Relaxed structures: GaAs0.875P0.125/Al0.6875Ga0.3125As on GaAs(001)

Each layer is strained to the substrate's lattice, and an alloy is one quasirandom cell.

A superlattice of the two layers (Al18As45Ga30P3), relaxed in r2SCAN:
96
Lattice="7.9917 0 0 0 7.9917 0 0 0 33.8086" pbc="T T T"
Ga 4 0 0.676
Ga 7.989 0.002 0.677
Ga 4.043 3.995 0.716
Ga 7.945 3.994 0.712
As 1.997 0.002 2.083
As 5.996 0.002 2.088
As 1.996 3.994 2.08
P 5.996 3.994 2.085
Ga 1.994 2.001 3.493
Ga 5.998 2.044 3.459
Ga 5.995 5.948 3.451
Ga 1.997 5.991 3.485
As 4.003 2.005 4.88
As 7.985 2.006 4.901
As 4.003 5.987 4.877
As 7.985 5.986 4.881
Ga 4.003 -0.001 6.284
Ga 0.001 4.007 6.313
Ga 3.996 3.997 6.293
Ga 7.985 7.981 6.3
As 2.008 4.006 7.712
As 5.984 4.006 7.711
As 2.007 7.982 7.71
As 5.985 7.982 7.71
Ga 2.001 2.004 9.109
Ga 5.99 1.998 9.1
Ga 2.046 5.988 9.149
Ga 5.947 5.994 9.139
As 4.003 2.004 10.514
As 7.984 2.005 10.512
P 4.004 5.985 10.512
As 7.985 5.987 10.509
Ga 4.039 4.041 11.899
Ga 7.945 4 11.935
Ga 3.998 7.944 11.863
Ga 7.989 7.989 11.903
As 2.006 4.005 13.285
P 5.983 4.007 13.285
As 2.008 7.982 13.288
As 5.983 7.982 13.29
Ga 5.98 2.044 14.644
Ga 2.008 2 14.684
Ga 5.992 5.948 14.666
Ga 1.997 5.992 14.704
As 4.004 2.011 16.095
As 7.979 2.007 16.074
As 4.004 5.981 16.101
As 7.98 5.985 16.1
Ga 4.007 0.001 17.496
Al 7.979 0.006 17.489
Al 3.996 3.995 17.524
Al 7.99 3.99 17.508
As 1.994 0.003 18.906
As 5.997 0.003 18.929
As 1.994 3.993 18.928
As 5.997 3.993 18.93
Al 1.999 1.995 20.338
Al 5.993 1.999 20.346
Al 1.998 5.997 20.334
Al 5.994 5.993 20.341
As 0.002 1.995 21.759
As 3.994 1.993 21.759
As 0.001 5.998 21.755
As 3.995 5.998 21.753
Al 0.003 3.998 23.168
Ga 3.995 3.998 23.177
Al 0.002 7.99 23.177
Al 3.995 7.989 23.178
As 1.998 0.002 24.588
As 5.994 0 24.587
As 1.996 3.993 24.591
As 5.998 3.997 24.589
Al 1.999 1.994 26.006
Ga 5.992 1.996 26.008
Ga 1.999 5.995 26.004
Ga 5.993 5.997 26.007
As 0.005 1.998 27.423
As 3.992 2 27.424
As 0.002 5.995 27.426
As 3.995 5.991 27.425
Al 0.004 0.002 28.838
Ga 3.994 -0.001 28.839
Al 0 3.995 28.834
Al 3.998 3.995 28.841
As 1.996 0 30.273
As 5.997 -0.001 30.253
As 1.998 3.996 30.252
As 5.996 3.997 30.251
Al 2.001 2.01 31.683
Al 5.992 1.999 31.665
Al 1.998 5.982 31.681
Al 5.995 5.994 31.665
As 4.005 2.008 33.085
As 7.983 2.007 33.082
As 4.005 5.983 33.085
As 7.984 5.985 33.085
